Relaxed point defects in P4S3 (Pnma)

Each is one defect in a periodic cell, named by the atoms that it adds and removes. Nearby atoms may have rearranged, and its site needn't be the most stable one. Unless it was free, the lattice is the bulk crystal's, which may come from another functional.

One interstitial S atom (P32S25, charge -2), loosely relaxed in r2SCAN+rVV10:
57
Lattice="0 -9.5666 0 -10.4354 0 0 0 0 -13.736" pbc="T T T"
P -10.393 -6.815 -13.687
S -9.201 -8.555 -13.532
P -0.736 -1.881 -13.473
S -8.927 -5.345 -13.299
S -6.897 -2.214 -13.335
P -4.816 -1.99 -12.933
S -1.993 -1.197 -11.998
S -0.881 -6.873 -11.79
P -8.245 -8.283 -11.698
P -8.04 -6.066 -11.554
S -4.598 -3.667 -11.646
S -5 -0.449 -11.472
P -7.762 -2.417 -11.447
P -9.7 -7.13 -10.491
P -6.133 -3.395 -10.254
P -0.527 -3.202 -10.28
P -4.306 -6.906 -10.188
P -6.414 -1.188 -10.148
P -0.253 -1.01 -9.94
P -2.104 -2.044 -9.179
P -2.733 -8.096 -9.145
P -2.738 -5.857 -8.986
S -5.942 -7.012 -8.893
S -9.841 -4.087 -8.715
S -9.45 -0.972 -8.19
S -3.674 -8.705 -7.375
S -3.677 -5.503 -7.157
S -1.669 -2.438 -7.151
P -9.995 -2.689 -7.125
P -5.018 -7.123 -6.994
P -5.348 -2.394 -6.747
S -8.621 -7.209 -6.563
S -6.777 -3.949 -6.607
P -0.281 -7.39 -6.498
S -6.59 -0.765 -6.266
S -0.478 -9.003 -5.156
S -0.713 -5.797 -5.201
S -4.422 -2.642 -4.874
P -7.682 -3.614 -4.733
P -8.113 -7.183 -4.529
P -7.588 -1.395 -4.508
P -9.706 -8.401 -3.556
P -9.869 -6.178 -3.579
P -0.259 -2.859 -3.47
P -6.03 -2.693 -3.525
P -4.545 -8.425 -3.32
P -4.737 -6.192 -3.342
P -1.973 -1.515 -2.98
P -2.089 -3.674 -2.428
P -3.014 -7.146 -2.31
S -9.196 -2.628 -2.139
S -5.813 -9.007 -1.759
S -6.086 -5.792 -1.784
S -1.575 -0.535 -1.224
P -5.69 -7.361 -0.436
S -1.75 -3.733 -0.386
S -3.606 -7.165 -0.296

One interstitial S atom (P32S25), loosely relaxed in r2SCAN+rVV10:
57
Lattice="0 -9.5666 0 -10.4354 0 0 0 0 -13.736" pbc="T T T"
P -10.329 -7.131 -13.654
S -9.044 -8.775 -13.366
S -8.929 -5.575 -13.386
P -5.083 -2.51 -13.389
S -7.174 -2.254 -13.293
S -4.932 -4.183 -12.109
S -4.507 -0.957 -12.075
S -0.828 -7.071 -11.761
P -8.095 -8.311 -11.561
P -8.03 -6.08 -11.566
P -7.525 -2.22 -11.229
S -2.032 -3.477 -10.666
P -10.34 -3.375 -10.55
P -9.641 -7.144 -10.439
P -5.941 -3.554 -10.39
P -5.677 -1.329 -10.381
P -0.286 -1.17 -10.173
P -4.114 -7.361 -10.101
P -2.301 -1.812 -9.379
S -5.827 -7.253 -8.896
P -2.584 -6.183 -8.937
P -2.635 -8.387 -8.769
S -9.675 -4.025 -8.644
S -9.612 -0.774 -8.476
S -1.802 -2.334 -7.375
S -3.651 -5.522 -7.271
P -10.127 -2.472 -7.272
S -3.689 -8.729 -6.997
P -5.026 -7.095 -6.95
P -5.44 -2.322 -6.8
S -6.779 -3.935 -6.583
P -0.302 -7.233 -6.389
S -8.638 -7.134 -6.411
S -6.763 -0.734 -6.364
S -0.561 -8.856 -5.062
S -0.704 -5.635 -5.076
S -4.452 -2.456 -4.943
P -7.657 -3.57 -4.719
P -7.64 -1.339 -4.568
P -8.153 -7.121 -4.371
P -6.032 -2.539 -3.575
P -9.806 -8.302 -3.434
P -4.742 -8.347 -3.416
P -9.899 -6.073 -3.444
P -4.77 -6.121 -3.374
P -0.905 -2.442 -3.356
P -3.045 -7.229 -2.477
P -2.532 -3.555 -2.291
P -2.53 -1.315 -2.299
S -9.78 -2.445 -1.964
S -5.938 -8.894 -1.787
S -5.978 -5.67 -1.725
S -1.67 -0.821 -0.462
P -5.623 -7.305 -0.433
S -3.519 -7.268 -0.432
S -1.694 -4.028 -0.442
P -0.355 -2.427 -0.114

One interstitial S atom (P32S25, charge +2), loosely relaxed in r2SCAN+rVV10:
57
Lattice="0 -9.5666 0 -10.4354 0 0 0 0 -13.736" pbc="T T T"
P -10.18 -7.102 -13.721
P -0.697 -2.376 -13.722
S -8.788 -5.537 -13.481
S -8.917 -8.758 -13.38
P -4.993 -2.472 -13.205
S -7.07 -2.44 -12.956
S -4.501 -0.827 -11.958
S -4.518 -4.061 -11.88
S -10.296 -2.163 -11.873
S -0.688 -6.968 -11.837
P -7.869 -6.012 -11.66
P -7.979 -8.251 -11.58
P -7.296 -2.386 -10.871
P -9.507 -7.011 -10.505
P -0.955 -3.556 -10.51
P -4.174 -7.348 -10.212
P -5.506 -1.284 -10.184
P -5.521 -3.514 -10.133
P -1.299 -0.282 -9.939
P -2.392 -2.134 -9.4
P -2.568 -6.197 -9.094
S -9.927 -3.835 -9.033
P -2.715 -8.411 -8.898
S -5.795 -7.283 -8.908
S -9.992 -0.446 -8.767
P -10.168 -2.25 -7.607
S -1.813 -2.374 -7.399
S -3.487 -5.646 -7.316
S -3.602 -8.869 -7.09
P -4.906 -7.194 -6.981
P -5.355 -2.433 -6.785
S -6.681 -4.057 -6.57
S -8.541 -7.221 -6.454
P -0.207 -7.233 -6.459
S -6.722 -0.851 -6.492
S -0.564 -5.614 -5.154
S -0.547 -8.846 -5.134
S -4.418 -2.463 -4.901
P -7.608 -3.631 -4.737
P -7.64 -1.39 -4.686
P -8.082 -7.211 -4.405
P -6.046 -2.512 -3.585
P -9.794 -8.33 -3.494
P -4.637 -8.341 -3.453
P -9.804 -6.097 -3.505
P -4.665 -6.116 -3.443
P -0.643 -2.477 -3.08
P -2.917 -7.208 -2.561
P -2.451 -1.326 -2.326
P -2.421 -3.604 -2.237
S -5.801 -8.872 -1.796
S -5.847 -5.634 -1.784
S -9.705 -2.41 -1.5
P -5.481 -7.251 -0.479
S -3.372 -7.211 -0.507
S -1.872 -0.733 -0.403
S -1.837 -4.072 -0.273

One interstitial S atom (P32S25, charge -1, atomic moments summing to 0.6 μB), loosely relaxed in r2SCAN+rVV10:
57
Lattice="0 -9.5666 0 -10.4354 0 0 0 0 -13.736" pbc="T T T"
P -10.419 -6.844 -13.69
P -0.939 -1.907 -13.728
S -9.217 -8.576 -13.547
S -8.962 -5.357 -13.326
S -6.844 -2.171 -13.336
P -4.778 -1.963 -12.901
S -1.855 -1.164 -12.094
S -0.899 -6.89 -11.794
P -8.256 -8.283 -11.714
P -8.06 -6.063 -11.58
S -4.577 -3.658 -11.642
P -7.725 -2.386 -11.457
S -4.939 -0.447 -11.426
P -9.71 -7.13 -10.498
P -6.122 -3.396 -10.258
P -4.292 -6.894 -10.191
P -0.433 -3.261 -10.198
P -6.384 -1.183 -10.128
P -0.15 -1.064 -9.854
P -2.72 -8.103 -9.16
P -2.051 -2.084 -9.172
P -2.72 -5.865 -8.98
S -5.93 -7.007 -8.899
S -9.817 -4.131 -8.6
S -9.426 -1.009 -8.099
S -3.662 -8.726 -7.397
S -3.655 -5.527 -7.146
S -1.686 -2.442 -7.137
P -5.003 -7.144 -7.003
P -10.024 -2.716 -7.033
P -5.382 -2.4 -6.803
S -8.607 -7.203 -6.552
S -6.8 -3.955 -6.591
P -0.271 -7.352 -6.484
S -6.584 -0.757 -6.25
S -0.688 -5.774 -5.16
S -0.483 -8.97 -5.148
S -4.358 -2.66 -5
P -7.583 -3.612 -4.686
P -8.095 -7.193 -4.521
P -7.468 -1.394 -4.466
P -9.833 -6.175 -3.554
P -5.871 -2.697 -3.567
P -9.701 -8.4 -3.546
P -4.585 -8.407 -3.332
P -4.793 -6.18 -3.349
P -0.2 -2.815 -3.328
P -2.02 -1.537 -3.155
P -2.113 -3.722 -2.565
P -3.044 -7.114 -2.343
S -5.822 -9.001 -1.753
S -6.118 -5.789 -1.77
S -9.441 -2.465 -1.76
S -1.842 -0.558 -1.366
S -1.957 -3.732 -0.507
P -5.693 -7.356 -0.428
S -3.607 -7.145 -0.32

One interstitial S atom (P32S25, charge +1, atomic moments summing to 0.6 μB), loosely relaxed in r2SCAN+rVV10:
57
Lattice="0 -9.5666 0 -10.4354 0 0 0 0 -13.736" pbc="T T T"
P -10.329 -7.127 -13.65
S -8.949 -5.547 -13.394
P -5.07 -2.522 -13.379
S -9.025 -8.755 -13.332
S -7.163 -2.277 -13.24
S -4.876 -4.188 -12.086
S -4.487 -0.947 -12.083
S -0.836 -7.048 -11.754
P -8.04 -6.02 -11.572
P -8.083 -8.249 -11.536
P -7.465 -2.247 -11.174
S -1.976 -3.421 -10.673
P -10.293 -3.252 -10.494
P -9.651 -7.082 -10.427
P -5.857 -3.551 -10.356
P -5.606 -1.318 -10.362
P -0.204 -1.05 -10.186
P -4.257 -7.386 -10.115
P -2.161 -1.761 -9.394
P -2.662 -6.234 -9.01
S -5.922 -7.262 -8.857
P -2.782 -8.467 -8.836
S -9.67 -3.946 -8.608
S -9.584 -0.68 -8.468
S -1.788 -2.297 -7.397
S -3.647 -5.578 -7.302
P -10.097 -2.376 -7.246
S -3.745 -8.774 -7.018
P -5.059 -7.125 -6.931
P -5.444 -2.371 -6.794
S -6.759 -3.999 -6.561
S -8.66 -7.151 -6.441
P -0.326 -7.237 -6.424
S -6.791 -0.794 -6.379
S -0.598 -8.87 -5.109
S -0.721 -5.646 -5.101
S -4.444 -2.47 -4.946
P -7.629 -3.627 -4.69
P -7.647 -1.39 -4.568
P -8.176 -7.161 -4.398
P -6.017 -2.552 -3.569
P -9.84 -8.339 -3.473
P -9.919 -6.107 -3.469
P -4.748 -8.353 -3.414
P -4.773 -6.126 -3.37
P -0.883 -2.455 -3.351
P -3.054 -7.237 -2.464
P -2.53 -3.552 -2.299
P -2.505 -1.308 -2.307
S -9.76 -2.473 -1.956
S -5.955 -8.9 -1.792
S -5.993 -5.676 -1.727
S -1.647 -0.823 -0.464
P -5.647 -7.312 -0.434
S -3.542 -7.28 -0.42
S -1.702 -4.035 -0.447
P -0.35 -2.443 -0.119
